Relaxed structures from a DFT study of an adlayer of MoCp on Si-terminated hexagonal MoSi2(10-11)

They can include metastable forms and reference structures, such as a clean host or a free molecule. Learned potentials proposed many of the starting structures, and made any amorphous part.

A slab (C40H40Mo38Si70), relaxed in rev-vdW-DF2 with the first 45 atoms held:
188
Lattice="13.8718 0 0 -5.2924 12.8226 0 0 0 27.5" pbc="T T F"
Si 7.802 1.327 6.018
Si 2.546 1.763 6
Si 3.97 3.891 6.018
Si -1.287 4.328 6
Si 0.137 6.456 6.018
Si 8.752 6.892 6
Si -3.696 9.02 6.018
Si 4.919 9.457 6
Si 6.343 11.585 6.018
Si 1.086 12.021 6
Si 11.927 1.24 6.596
Si 8.094 3.804 6.596
Si 4.261 6.369 6.596
Si 0.429 8.933 6.596
Si -3.404 11.498 6.596
Si 5.538 2.025 7.139
Mo 0.258 2.458 7.148
Si 1.705 4.59 7.139
Mo 10.297 5.023 7.148
Si -2.128 7.154 7.139
Mo 6.464 7.587 7.148
Si 7.911 9.719 7.139
Mo 2.631 10.152 7.148
Si 4.079 12.283 7.139
Mo -1.202 12.716 7.148
Mo 9.633 1.958 7.717
Mo 5.8 4.523 7.717
Mo 1.968 7.087 7.717
Mo -1.865 9.652 7.717
Mo 8.174 12.216 7.717
Mo 7.054 0.176 8.287
Si 1.803 0.589 8.296
Mo 3.221 2.74 8.287
Si 11.842 3.153 8.296
Mo -0.612 5.305 8.287
Si 8.009 5.718 8.296
Mo 9.427 7.869 8.287
Si 4.176 8.282 8.296
Mo 5.594 10.434 8.287
Si 0.343 10.847 8.296
Si 11.172 0.112 8.839
Si 7.34 2.676 8.839
Si 3.507 5.241 8.839
Si -0.326 7.805 8.839
Si -4.159 10.37 8.839
Si 4.695 0.878 9.428
Si 13.305 1.333 9.373
Si 0.86 3.426 9.411
Si 9.475 3.893 9.365
Si 10.869 5.999 9.413
Si 5.643 6.46 9.372
Si 7.064 8.563 9.42
Si 1.817 9.025 9.358
Si 3.241 11.139 9.399
Si -2.021 11.589 9.363
Si 8.817 0.762 10.066
Si 4.947 3.338 10.123
Si 1.143 5.842 10.082
Si -2.693 8.452 10.086
Si 7.336 11.012 10.08
Mo 7.158 4.541 10.432
Mo 3.335 7.065 10.509
Mo -0.477 9.653 10.511
Mo -4.315 12.196 10.512
Si 2.448 1.587 10.586
Mo 11.022 1.953 10.55
Si -1.422 4.101 10.64
Si 8.646 6.707 10.637
Si 4.802 9.245 10.616
Si 0.959 11.811 10.568
Mo -1.154 6.595 11.096
Mo 8.925 9.22 11.128
Mo 6.579 1.49 11.161
Mo 2.729 4.059 11.226
Mo 5.076 11.729 11.168
Mo 0.096 2.207 11.611
Mo 10.082 4.8 11.591
Mo 6.285 7.372 11.597
Si 1.035 7.782 11.648
Mo 2.452 9.883 11.626
Mo -1.39 12.482 11.58
Si 8.714 2.729 11.707
Si 12.602 0.101 11.794
Si -2.739 10.397 11.831
Si 4.906 5.366 11.907
Si 2.71 12.381 12.244
Si 0.377 4.74 12.274
Si 10.463 7.273 12.333
Si 6.655 9.818 12.292
Si 4.188 2.061 12.418
Si 1.663 0.432 12.721
Si 6.346 3.519 12.718
Si 7.841 5.474 12.75
Si 4.072 7.869 12.826
Si -1.246 8.593 12.834
Si 10.207 0.726 12.902
Si 11.842 2.701 12.92
Si 0.312 10.647 12.854
Si 2.535 5.903 13.126
Si 8.815 10.997 13.086
Mo 4.109 4.042 13.889
Mo 0.129 6.734 13.937
Mo 1.788 8.648 13.992
Mo -3.383 9.218 13.953
H 4.065 9.791 14.005
Mo 6.357 11.669 14.007
H 8.123 8.131 14.153
H -1.203 12.528 14.241
Mo 13.48 0.731 14.284
H 9.473 4.12 14.371
H 11.17 5.655 14.399
H -0.708 3.874 14.499
H 7.996 1.882 14.559
C 4.682 10.267 14.759
C -1.771 5.776 14.948
Mo 11.055 1.66 15.032
H 1.283 3.077 14.968
C -0.69 4.851 14.962
H -3.3 11.061 14.976
C 8.735 8.023 15.058
H 6.347 8.799 15.123
Mo -0.354 9.772 15.078
C -1.218 11.861 15.1
H 3.5 12.099 15.081
C 9.537 3.396 15.179
H 2.542 0.766 15.282
C 8.758 2.202 15.269
H 6.94 3.853 15.253
H 8.709 5.798 15.321
C 5.905 9.774 15.301
C 4.391 11.52 15.307
H 5.647 6.192 15.419
C -2.289 10.956 15.437
C 0.878 2.226 15.509
C 5.884 3.964 15.466
C 1.528 0.966 15.605
C 5.209 5.212 15.598
H 5.205 1.848 15.8
C 4.98 2.912 15.792
C 0.328 5.369 15.819
C -1.444 6.847 15.822
C 8.888 6.777 15.753
H 2.297 7.126 15.812
H 8.78 10.101 15.862
C 9.036 9.056 16.003
H 1.261 4.881 16.073
C 3.891 4.927 16.064
H -2.13 7.623 16.149
C -0.233 11.814 16.127
H 0.695 12.38 16.14
C -0.382 2.128 16.182
C 3.75 3.516 16.178
C 2.596 8.111 16.171
C 6.388 10.774 16.19
C 5.463 11.855 16.195
C 0.656 0.068 16.298
C 10.386 3.464 16.321
C -0.139 6.598 16.347
C 1.664 9.234 16.309
H -1.014 2.97 16.445
H 3.161 5.661 16.377
C 9.125 1.534 16.462
H 2.875 2.989 16.541
H 11.057 4.283 16.563
H -4.414 11.866 16.576
C 13.371 0.79 16.683
H 0.648 8.933 16.697
C -1.95 10.375 16.713
H 8.703 0.601 16.825
H 7.263 10.7 16.825
H 5.48 12.658 16.921
C 3.725 8.359 16.965
C 10.148 2.295 17.104
C 9.266 7.034 17.07
H 0.376 7.174 17.107
H 4.577 7.691 17.083
C -0.701 10.897 17.117
C 9.37 8.437 17.232
C 2.35 10.161 17.212
H -2.546 9.653 17.259
H 12.604 0.427 17.357
H 1.974 11.13 17.532
C 3.55 9.604 17.615
H 9.462 6.286 17.837
H -0.164 10.601 18.016
H 10.629 2.052 18.051
H 9.608 8.949 18.165
H 4.274 10.071 18.282

A slab (C40H40Mo38Si70), relaxed in rev-vdW-DF2 with the first 45 atoms held:
188
Lattice="13.8718 0 0 -5.2924 12.8226 0 0 0 27.5" pbc="T T F"
Si 7.802 1.327 6.018
Si 2.546 1.763 6
Si 3.97 3.891 6.018
Si -1.287 4.328 6
Si 0.137 6.456 6.018
Si 8.752 6.892 6
Si -3.696 9.02 6.018
Si 4.919 9.457 6
Si 6.343 11.585 6.018
Si 1.086 12.021 6
Si 11.927 1.24 6.596
Si 8.094 3.804 6.596
Si 4.261 6.369 6.596
Si 0.429 8.933 6.596
Si -3.404 11.498 6.596
Si 5.538 2.025 7.139
Mo 0.258 2.458 7.148
Si 1.705 4.59 7.139
Mo 10.297 5.023 7.148
Si -2.128 7.154 7.139
Mo 6.464 7.587 7.148
Si 7.911 9.719 7.139
Mo 2.631 10.152 7.148
Si 4.079 12.283 7.139
Mo -1.202 12.716 7.148
Mo 9.633 1.958 7.717
Mo 5.8 4.523 7.717
Mo 1.968 7.087 7.717
Mo -1.865 9.652 7.717
Mo 8.174 12.216 7.717
Mo 7.054 0.176 8.287
Si 1.803 0.589 8.296
Mo 3.221 2.74 8.287
Si 11.842 3.153 8.296
Mo -0.612 5.305 8.287
Si 8.009 5.718 8.296
Mo 9.427 7.869 8.287
Si 4.176 8.282 8.296
Mo 5.594 10.434 8.287
Si 0.343 10.847 8.296
Si 11.172 0.112 8.839
Si 7.34 2.676 8.839
Si 3.507 5.241 8.839
Si -0.326 7.805 8.839
Si -4.159 10.37 8.839
Si 4.662 0.858 9.377
Si 13.308 1.313 9.399
Si 0.818 3.434 9.408
Si 9.493 3.906 9.368
Si 10.894 6.021 9.423
Si 5.65 6.455 9.381
Si 7.09 8.586 9.412
Si 1.822 9.032 9.366
Si 3.232 11.138 9.401
Si -2.033 11.566 9.371
Si 4.996 3.335 9.979
Si 1.166 5.892 10.002
Si 8.814 0.742 10.061
Si -2.687 8.476 10.104
Si 7.351 11.032 10.116
Si 2.377 1.58 10.501
Mo 10.99 1.946 10.54
Mo 7.187 4.544 10.525
Mo 3.371 7.106 10.485
Mo -4.305 12.198 10.503
Si -1.436 4.119 10.629
Si 4.853 9.263 10.584
Mo -0.473 9.652 10.566
Si 0.957 11.771 10.644
Si 8.645 6.694 10.652
Mo 6.517 1.466 11.025
Mo 2.701 4.061 11.079
Mo -1.096 6.61 11.136
Mo 8.926 9.201 11.156
Mo 5.091 11.771 11.152
Mo -1.416 12.559 11.536
Mo 0.014 2.231 11.63
Mo 10.072 4.774 11.625
Mo 2.522 9.903 11.611
Si 8.701 2.671 11.734
Mo 6.285 7.315 11.659
Si 1.176 7.745 11.695
Si 4.896 5.122 11.85
Si 12.566 0.13 11.883
Si -2.673 10.385 11.933
Si 4.184 2.233 12.085
Si 0.493 4.713 12.165
Si 2.787 12.4 12.222
Si 10.474 7.238 12.318
Si 6.648 9.856 12.347
Si 1.777 0.449 12.644
Si 11.572 2.928 12.842
Si 6.325 3.298 12.769
Si 4.068 8.271 12.79
Si 2.769 6.02 12.856
Si -1.255 8.503 12.873
Si 10.196 0.793 13.046
Si 7.872 5.244 12.958
Si 8.927 10.892 13.167
H -0.002 12.124 13.353
Si 1.017 9.39 13.518
Mo 7.516 1.437 13.871
Mo 0.447 6.672 13.903
Mo 5.255 6.47 13.959
H 7.67 8.019 13.979
Mo 6.335 11.737 14.019
Mo -3.429 8.997 14.105
Mo -0.009 0.345 14.234
H -0.224 3.612 14.158
C 0.439 12.737 14.151
Mo 9.373 3.195 14.294
H -2.127 5.541 14.255
H 4.381 1.68 14.377
H 3.871 10.109 14.507
C -0.137 4.58 14.646
H 9.501 6.161 14.619
C 5.251 1.12 14.705
C 8.456 8.136 14.717
H 2.213 2.427 14.832
C -1.18 5.559 14.784
H 2.1 11.397 14.785
C 1.576 12.334 14.916
H 3.934 4.018 15.11
C 9.432 7.15 15.051
C 4.601 10.632 15.122
H -2.377 12.64 15.082
H 3.79 12.707 15.217
Mo -0.513 8.876 15.309
C 1.664 1.67 15.389
C 2.02 0.289 15.477
H 6.557 4.293 15.549
C 4.421 4.914 15.49
C 0.955 4.959 15.481
H 6.152 9.076 15.505
H 8.128 10.176 15.52
C 4.563 12.004 15.477
H 1.887 4.415 15.573
C 8.675 9.255 15.563
C 5.81 10.094 15.639
C 5.809 5.054 15.738
H 2.773 6.453 15.651
C 6.058 1.464 15.815
C 3.808 6.178 15.78
C -0.715 6.514 15.767
C 7.044 0.459 15.967
H 11.753 2.553 16.021
H 11.069 5.156 15.953
H -0.336 11.956 16.043
C 0.43 1.854 16.063
C 10.39 4.338 16.099
C 10.201 7.652 16.128
H -0.075 2.797 16.229
C 10.759 2.965 16.163
C 0.597 6.108 16.206
C 6.057 6.402 16.153
C 4.806 7.08 16.209
C 5.721 12.308 16.243
C -4.298 12.448 16.204
C 9 4.446 16.325
H -1.369 7.229 16.289
H 8.435 5.366 16.376
H 7.022 6.837 16.403
C 9.744 8.96 16.433
C 6.476 11.126 16.36
H -4.31 11.397 16.45
C 9.578 2.239 16.481
H 5.853 2.31 16.463
H 4.628 8.103 16.525
C -0.327 10.982 16.497
C 0.019 0.591 16.575
C 8.502 3.147 16.581
H 1.846 10.345 16.59
H 11.254 0.435 16.694
H 9.511 1.186 16.686
H 10.886 7.074 16.731
H 7.753 0.377 16.784
C 0.797 10.136 16.775
H 7.508 2.917 16.924
H 1.188 6.571 16.985
C -1.482 10.364 16.999
H -2.457 10.824 16.959
H 7.371 11.021 16.962
H 13.054 0.427 17.241
H -3.795 9.561 17.269
C 0.307 9.004 17.481
C -1.113 9.136 17.605
H 0.917 8.22 17.918
H -1.771 8.448 18.132

A slab (C40H40Mo38Si70), relaxed in rev-vdW-DF2 with the first 45 atoms held:
188
Lattice="13.8718 0 0 -5.2924 12.8226 0 0 0 27.5" pbc="T T F"
Si 7.802 1.327 6.018
Si 2.546 1.763 6
Si 3.97 3.891 6.018
Si -1.287 4.328 6
Si 0.137 6.456 6.018
Si 8.752 6.892 6
Si -3.696 9.02 6.018
Si 4.919 9.457 6
Si 6.343 11.585 6.018
Si 1.086 12.021 6
Si 11.927 1.24 6.596
Si 8.094 3.804 6.596
Si 4.261 6.369 6.596
Si 0.429 8.933 6.596
Si -3.404 11.498 6.596
Si 5.538 2.025 7.139
Mo 0.258 2.458 7.148
Si 1.705 4.59 7.139
Mo 10.297 5.023 7.148
Si -2.128 7.154 7.139
Mo 6.464 7.587 7.148
Si 7.911 9.719 7.139
Mo 2.631 10.152 7.148
Si 4.079 12.283 7.139
Mo -1.202 12.716 7.148
Mo 9.633 1.958 7.717
Mo 5.8 4.523 7.717
Mo 1.968 7.087 7.717
Mo -1.865 9.652 7.717
Mo 8.174 12.216 7.717
Mo 7.054 0.176 8.287
Si 1.803 0.589 8.296
Mo 3.221 2.74 8.287
Si 11.842 3.153 8.296
Mo -0.612 5.305 8.287
Si 8.009 5.718 8.296
Mo 9.427 7.869 8.287
Si 4.176 8.282 8.296
Mo 5.594 10.434 8.287
Si 0.343 10.847 8.296
Si 11.172 0.112 8.839
Si 7.34 2.676 8.839
Si 3.507 5.241 8.839
Si -0.326 7.805 8.839
Si -4.159 10.37 8.839
Si 1.821 9.049 9.348
Si 4.677 0.854 9.383
Si 13.307 1.304 9.395
Si 0.819 3.425 9.401
Si 9.473 3.901 9.387
Si 10.884 6.015 9.419
Si 5.677 6.471 9.361
Si 7.09 8.576 9.409
Si 3.236 11.145 9.406
Si -2.031 11.562 9.361
Si 5.011 3.325 10.01
Si 1.152 5.877 9.992
Si 8.802 0.758 10.074
Si -2.684 8.469 10.101
Si 7.352 11.024 10.121
Mo 3.372 7.111 10.447
Si 2.393 1.563 10.482
Mo 11.008 1.936 10.538
Mo -4.298 12.19 10.501
Si -1.419 4.099 10.605
Mo 7.18 4.566 10.615
Si 4.834 9.29 10.621
Mo -0.471 9.652 10.552
Si 8.649 6.667 10.693
Si 0.965 11.775 10.663
Mo 6.506 1.495 11.092
Mo 2.673 4.049 11.083
Mo -1.104 6.594 11.12
Mo 8.929 9.182 11.153
Mo 5.099 11.785 11.157
Mo -1.41 12.541 11.521
Mo 0.036 2.212 11.62
Mo 10.158 4.744 11.621
Si 4.804 5.242 11.613
Mo 6.252 7.392 11.612
Si 1.124 7.777 11.643
Mo 2.518 9.893 11.606
Si 8.734 2.652 11.812
Si 12.587 0.11 11.898
Si -2.665 10.366 11.928
Si 4.103 2.177 12.138
Si 0.436 4.689 12.164
Si 2.814 12.375 12.237
Si 10.494 7.206 12.309
Si 6.637 9.829 12.345
Si 1.8 0.438 12.633
Si 2.607 6.067 12.726
Si 11.672 2.861 12.84
Si 4.087 8.016 12.765
Si 6.306 3.251 12.911
Si -1.238 8.485 12.864
Si 10.253 0.707 13.099
Si 8.295 4.902 13.233
Si 8.934 10.838 13.176
H 0.084 12.14 13.363
Si 1.02 9.379 13.528
Mo 5.994 5.546 13.697
Mo 7.613 1.372 13.906
Mo 0.447 6.676 13.866
H 7.771 7.841 14.003
Mo 6.401 11.657 14.035
Mo -3.381 8.957 14.106
Mo 0.04 0.306 14.232
H -0.343 3.642 14.202
C 0.537 12.704 14.187
H 4.505 1.65 14.444
Mo 9.642 2.965 14.39
H -2.115 5.686 14.499
H 3.978 9.978 14.464
C -0.157 4.604 14.673
H 9.699 6.059 14.67
C 8.56 8.001 14.733
C 5.375 1.085 14.769
H 2.339 2.321 14.816
H 2.182 11.327 14.774
C -1.122 5.634 14.928
C 1.667 12.264 14.937
H -2.335 12.508 15.032
H 3.157 5.879 15.108
C 9.587 7.063 15.064
C 4.694 10.489 15.106
H 1.952 4.332 15.328
Mo -0.545 8.894 15.307
H 3.867 12.555 15.266
C 2.083 0.184 15.444
C 1.771 1.577 15.372
H 4.383 3.482 15.375
C 1.048 4.929 15.363
C 4.187 5.697 15.368
C 4.839 4.458 15.512
H 6.278 8.946 15.458
H 8.173 10.032 15.528
C 4.641 11.849 15.508
C 5.114 6.736 15.636
C 8.744 9.129 15.576
C 5.907 9.948 15.614
H 4.852 7.784 15.655
C -0.501 6.567 15.847
C 6.187 1.384 15.891
C 6.186 4.726 15.894
C 7.159 0.363 16.006
H 6.958 3.989 16.004
C 6.353 6.134 15.985
C 0.552 1.797 16.059
H 11.956 2.179 16.119
H 11.442 4.812 16.113
C 0.853 6.112 16.1
C 10.356 7.602 16.121
H -0.28 11.959 16.083
H 0.081 2.758 16.231
C 10.709 4.036 16.234
C -4.246 12.373 16.18
C 10.994 2.648 16.291
H 7.258 6.661 16.271
C 5.796 12.136 16.288
C 9.84 8.888 16.43
C 6.56 10.962 16.369
H -4.291 11.319 16.414
C 9.325 4.232 16.455
H 8.822 5.188 16.526
H -1.066 7.236 16.512
C -0.282 10.981 16.53
C 0.104 0.543 16.569
C 9.773 1.995 16.597
H 6.008 2.203 16.578
H 1.878 10.301 16.57
C 8.757 2.961 16.711
H 1.588 6.589 16.741
H -2.79 7.046 16.696
H 7.864 0.249 16.821
H 11.329 0.237 16.784
H 9.628 0.951 16.8
C 0.831 10.114 16.782
C -1.441 10.379 17.044
H -2.408 10.86 17.04
H 7.451 10.856 16.976
H 7.762 2.76 17.076
H 13.139 0.397 17.24
H -3.713 9.515 17.252
C 0.336 8.985 17.479
C -1.079 9.14 17.633
H 0.931 8.165 17.869
H -1.738 8.464 18.176

A slab (C40H40Mo38Si70), relaxed in rev-vdW-DF2 with the first 45 atoms held:
188
Lattice="13.8718 0 0 -5.2924 12.8226 0 0 0 27.5" pbc="T T F"
Si 7.802 1.327 6.018
Si 2.546 1.763 6
Si 3.97 3.891 6.018
Si -1.287 4.328 6
Si 0.137 6.456 6.018
Si 8.752 6.892 6
Si -3.696 9.02 6.018
Si 4.919 9.457 6
Si 6.343 11.585 6.018
Si 1.086 12.021 6
Si 11.927 1.24 6.596
Si 8.094 3.804 6.596
Si 4.261 6.369 6.596
Si 0.429 8.933 6.596
Si -3.404 11.498 6.596
Si 5.538 2.025 7.139
Mo 0.258 2.458 7.148
Si 1.705 4.59 7.139
Mo 10.297 5.023 7.148
Si -2.128 7.154 7.139
Mo 6.464 7.587 7.148
Si 7.911 9.719 7.139
Mo 2.631 10.152 7.148
Si 4.079 12.283 7.139
Mo -1.202 12.716 7.148
Mo 9.633 1.958 7.717
Mo 5.8 4.523 7.717
Mo 1.968 7.087 7.717
Mo -1.865 9.652 7.717
Mo 8.174 12.216 7.717
Mo 7.054 0.176 8.287
Si 1.803 0.589 8.296
Mo 3.221 2.74 8.287
Si 11.842 3.153 8.296
Mo -0.612 5.305 8.287
Si 8.009 5.718 8.296
Mo 9.427 7.869 8.287
Si 4.176 8.282 8.296
Mo 5.594 10.434 8.287
Si 0.343 10.847 8.296
Si 11.172 0.112 8.839
Si 7.34 2.676 8.839
Si 3.507 5.241 8.839
Si -0.326 7.805 8.839
Si -4.159 10.37 8.839
Si 5.672 6.482 9.348
Si 4.676 0.849 9.384
Si 13.302 1.308 9.398
Si 0.805 3.432 9.407
Si 9.494 3.894 9.391
Si 10.893 6.015 9.428
Si 7.091 8.585 9.408
Si 1.821 9.04 9.373
Si 3.233 11.14 9.412
Si -2.031 11.559 9.365
Si 4.993 3.325 9.994
Si 1.164 5.888 9.999
Si 8.788 0.762 10.091
Si -2.681 8.474 10.103
Si 7.345 11.027 10.118
Si 2.378 1.556 10.48
Mo 10.987 1.943 10.539
Mo 7.187 4.526 10.509
Mo 3.38 7.094 10.487
Mo -4.303 12.19 10.505
Si -1.446 4.111 10.632
Si 8.657 6.697 10.641
Si 4.85 9.266 10.619
Mo -0.461 9.643 10.567
Si 0.966 11.776 10.674
Mo 2.666 4.022 11.048
Mo 6.486 1.521 11.115
Mo -1.095 6.6 11.137
Mo 8.936 9.207 11.152
Mo 5.085 11.775 11.159
Mo -1.418 12.539 11.527
Mo 0.013 2.223 11.625
Si 4.882 5.241 11.579
Mo 6.323 7.359 11.573
Mo 2.542 9.872 11.632
Mo 10.056 4.777 11.662
Si 1.189 7.727 11.707
Si 8.674 2.702 11.794
Si 12.56 0.121 11.888
Si -2.662 10.366 11.937
Si 4.103 2.189 12.105
Si 0.479 4.703 12.166
Si 10.487 7.232 12.312
Si 6.634 9.84 12.342
Si 2.795 12.382 12.255
Si 1.781 0.456 12.637
Si 11.615 2.865 12.846
Si 4.196 7.979 12.818
Si 6.266 3.462 12.919
Si 7.781 5.399 12.877
Si 2.768 5.9 12.892
Si -1.235 8.492 12.875
Si 10.204 0.758 13.088
Si 8.925 10.87 13.164
H -0.042 12.185 13.383
Si 1.031 9.366 13.536
Mo 7.509 1.451 13.874
Mo 0.465 6.652 13.909
Mo 5.26 5.75 13.989
H 7.688 7.967 13.967
Mo 6.351 11.698 14.021
Mo -3.412 8.976 14.102
Mo -0.003 0.331 14.226
H -0.308 3.623 14.165
C 0.418 12.778 14.183
Mo 9.488 3.073 14.33
H -2.144 5.625 14.309
H 4.409 1.756 14.429
H 3.909 10.036 14.434
H 9.53 6.104 14.6
C 5.267 1.17 14.75
C -0.183 4.585 14.657
C 8.482 8.083 14.698
H 2.247 2.379 14.835
C -1.183 5.604 14.813
H 2.06 11.398 14.776
C 1.56 12.346 14.923
C 9.465 7.099 15.026
C 4.621 10.548 15.08
H -2.376 12.579 15.061
H 3.79 12.612 15.234
Mo -0.525 8.881 15.313
C 1.69 1.623 15.387
H 6.19 8.996 15.434
C 2.027 0.237 15.462
H 1.86 4.346 15.511
C 0.944 4.924 15.462
H 8.147 10.114 15.519
C 4.568 11.909 15.477
C 8.697 9.196 15.555
C 5.831 10.003 15.592
H 4.081 3.665 15.812
H 2.868 6.125 15.756
C -0.66 6.543 15.786
C 6.097 1.48 15.857
H 6.749 4.162 15.893
C 4.561 4.639 15.863
C 3.916 5.909 15.875
C 7.066 0.457 15.979
H 11.848 2.367 16.043
C 5.966 4.901 15.96
H 11.243 4.991 16.011
C 4.89 6.928 16.039
C 0.46 1.818 16.066
C 6.165 6.318 16.088
C 10.233 7.597 16.105
H 4.654 7.982 16.12
H -0.338 11.959 16.074
H -0.031 2.768 16.237
C 10.87 2.809 16.203
C 10.54 4.191 16.151
C 0.65 6.089 16.194
H 7.115 6.828 16.208
C -4.297 12.404 16.187
C 6.483 11.019 16.35
C 5.72 12.196 16.262
C 9.156 4.341 16.384
H -1.289 7.247 16.355
C 9.771 8.9 16.42
H -4.322 11.35 16.424
C 9.672 2.117 16.52
H 5.925 2.313 16.528
H 8.619 5.279 16.451
C -0.326 10.981 16.521
C 0.032 0.556 16.569
C 8.625 3.054 16.636
H 1.847 10.347 16.585
H 11.25 0.304 16.749
H 9.565 1.067 16.717
H 10.927 7.012 16.693
H 7.782 0.35 16.786
C 0.801 10.135 16.781
H 7.636 2.836 17.003
H 1.277 6.541 16.952
C -1.477 10.357 17.025
H -2.453 10.816 17.002
H 7.371 10.909 16.961
H 13.064 0.395 17.231
H -3.768 9.501 17.257
C 0.32 8.995 17.48
C -1.099 9.126 17.619
H 0.933 8.204 17.899
H -1.752 8.434 18.148

A slab (C50H50Mo40Si70), relaxed in rev-vdW-DF2 with the first 45 atoms held:
210
Lattice="13.8718 0 0 -5.2924 12.8226 0 0 0 27.5" pbc="T T F"
Si 7.802 1.327 6.018
Si 2.546 1.763 6
Si 3.97 3.891 6.018
Si -1.287 4.328 6
Si 0.137 6.456 6.018
Si 8.752 6.892 6
Si -3.696 9.02 6.018
Si 4.919 9.457 6
Si 6.343 11.585 6.018
Si 1.086 12.021 6
Si 11.927 1.24 6.596
Si 8.094 3.804 6.596
Si 4.261 6.369 6.596
Si 0.429 8.933 6.596
Si -3.404 11.498 6.596
Si 5.538 2.025 7.139
Mo 0.258 2.458 7.148
Si 1.705 4.59 7.139
Mo 10.297 5.023 7.148
Si -2.128 7.154 7.139
Mo 6.464 7.587 7.148
Si 7.911 9.719 7.139
Mo 2.631 10.152 7.148
Si 4.079 12.283 7.139
Mo -1.202 12.716 7.148
Mo 9.633 1.958 7.717
Mo 5.8 4.523 7.717
Mo 1.968 7.087 7.717
Mo -1.865 9.652 7.717
Mo 8.174 12.216 7.717
Mo 7.054 0.176 8.287
Si 1.803 0.589 8.296
Mo 3.221 2.74 8.287
Si 11.842 3.153 8.296
Mo -0.612 5.305 8.287
Si 8.009 5.718 8.296
Mo 9.427 7.869 8.287
Si 4.176 8.282 8.296
Mo 5.594 10.434 8.287
Si 0.343 10.847 8.296
Si 11.172 0.112 8.839
Si 7.34 2.676 8.839
Si 3.507 5.241 8.839
Si -0.326 7.805 8.839
Si -4.159 10.37 8.839
Si 4.673 0.87 9.417
Si -0.546 1.328 9.371
Si 0.868 3.428 9.404
Si 9.491 3.905 9.36
Si 10.883 6.014 9.409
Si 5.654 6.462 9.361
Si 7.07 8.571 9.404
Si 1.805 9.019 9.367
Si 3.215 11.129 9.397
Si -2.022 11.578 9.379
Si 8.814 0.718 10.018
Si 4.984 3.335 10.098
Si 1.156 5.851 10.056
Si -2.699 8.463 10.09
Si 7.347 11.031 10.059
Mo 11.032 1.956 10.527
Mo 3.344 7.086 10.502
Mo -0.49 9.643 10.531
Mo -4.317 12.205 10.508
Si 2.454 1.583 10.574
Si -1.392 4.102 10.643
Mo 7.205 4.527 10.575
Si 4.78 9.26 10.559
Si 0.946 11.792 10.595
Si 8.631 6.664 10.665
Mo 6.542 1.457 11.062
Mo -1.123 6.602 11.099
Mo 8.914 9.229 11.115
Mo 5.071 11.736 11.123
Mo 2.747 4.054 11.175
Mo 6.261 7.458 11.548
Mo 0.098 2.208 11.622
Si 8.777 2.605 11.642
Mo 10.168 4.748 11.596
Mo -1.394 12.47 11.605
Si 1.081 7.777 11.69
Mo 2.402 9.912 11.65
Si 12.588 0.118 11.798
Si 4.993 5.338 11.807
Si -2.738 10.372 11.895
Si 0.444 4.726 12.24
Si 6.584 9.903 12.226
Si 10.45 7.201 12.257
Si 2.678 12.405 12.293
Si 4.117 2.126 12.424
Si 1.743 0.382 12.709
Si 10.102 0.769 12.73
Si 6.317 3.244 12.78
Si 4.058 8.114 12.751
Si 2.609 5.994 12.92
Si -1.297 8.458 12.887
Si 0.136 10.592 12.934
Si 11.801 2.631 12.952
Si 8.755 11.007 13.095
H 7.882 7.017 13.275
Si 8.507 4.156 13.433
H 5.637 0.324 13.946
Mo 8.068 1.597 13.911
Mo 4.173 4.287 13.884
Mo 0.334 6.705 13.905
Mo -3.685 9.036 13.927
Mo 1.81 8.792 14.043
Mo 6.255 11.76 14.028
H 6.647 5.699 14.17
C 8.418 7.391 14.16
Mo -0.172 0.627 14.257
H -0.784 3.922 14.336
H 3.576 10.615 14.253
H 7.388 9.32 14.49
H -1.411 12.065 14.485
H 9.827 5.861 14.559
H -2.428 6.011 14.563
H 1.702 2.923 14.698
C 8.144 8.622 14.784
H 5.533 8.876 14.81
C 6.06 0.629 14.906
Mo 10.865 1.322 14.944
C -0.574 4.84 14.873
C 5.919 5.388 14.912
H 4.552 7.148 14.932
C 4.416 10.789 14.927
H 10.358 4.27 14.972
C -1.466 5.923 15.042
H -3.525 10.677 15.007
H 2.804 0.564 15.111
C 9.153 6.521 15.1
C 4.748 6.129 15.239
Mo -0.465 9.406 15.162
C 5.467 9.886 15.197
H 2.298 11.895 15.176
C 1.256 2.141 15.313
H 6.344 3.18 15.307
C -1.47 11.384 15.327
C 1.817 0.838 15.448
C 7.192 0.017 15.53
C -2.533 10.438 15.521
C 5.807 4.085 15.569
C 0.606 5.124 15.623
H 4.384 1.778 15.732
H 1.487 4.505 15.698
H 2.592 7.318 15.671
C 4.666 11.966 15.694
H 3.933 12.762 15.8
C 5.334 1.296 15.916
H 8.163 2.512 15.906
C 9.99 3.917 15.945
C 9.8 7.549 15.926
C 9.03 8.724 15.899
C 0.043 2.165 16.048
C 9.304 2.574 15.958
C 3.912 5.317 16.046
C -0.887 6.851 15.979
C 6.391 10.526 16.081
C 0.929 0.045 16.239
H -0.613 3.006 16.206
C 4.534 4.062 16.232
C 2.718 8.283 16.168
Mo 8.012 4.862 16.269
C 0.406 6.333 16.314
C 1.596 9.179 16.438
C -0.581 11.285 16.426
C 5.864 11.786 16.433
H 2.983 5.62 16.513
H 7.278 10.093 16.517
C -0.155 0.877 16.617
H -1.44 7.552 16.591
H 9.086 9.56 16.591
H 0.335 11.827 16.571
H -4.197 11.851 16.578
H 10.562 7.312 16.659
H 0.661 8.658 16.777
C -2.303 9.82 16.805
C 7.162 0.401 16.913
H 4.14 3.272 16.861
C 11.056 3.826 16.945
C 9.971 1.808 17.004
H 1.094 6.76 17.037
C 3.772 8.606 17.036
C 6.025 1.19 17.135
H 11.783 4.617 17.124
H 4.727 8.091 17.101
H 6.212 12.423 17.235
H 12.94 0.624 17.323
H -2.91 9.077 17.304
C -1.096 10.308 17.32
H 9.542 0.959 17.526
C 2.091 10.08 17.476
C 11.026 2.608 17.568
H 7.803 7.605 17.573
H 7.849 0.061 17.683
H 5.604 6.104 17.739
C 7.783 6.553 17.835
C 3.375 9.71 17.831
H 1.518 10.872 17.946
C 6.615 5.767 17.955
H 5.709 1.595 18.096
C 8.913 5.718 18.137
H 9.949 6.027 18.226
H -0.626 9.978 18.246
C 6.985 4.443 18.304
H 11.692 2.285 18.371
H 6.309 3.604 18.426
C 8.409 4.398 18.416
H 3.991 10.195 18.59
H 9 3.535 18.705
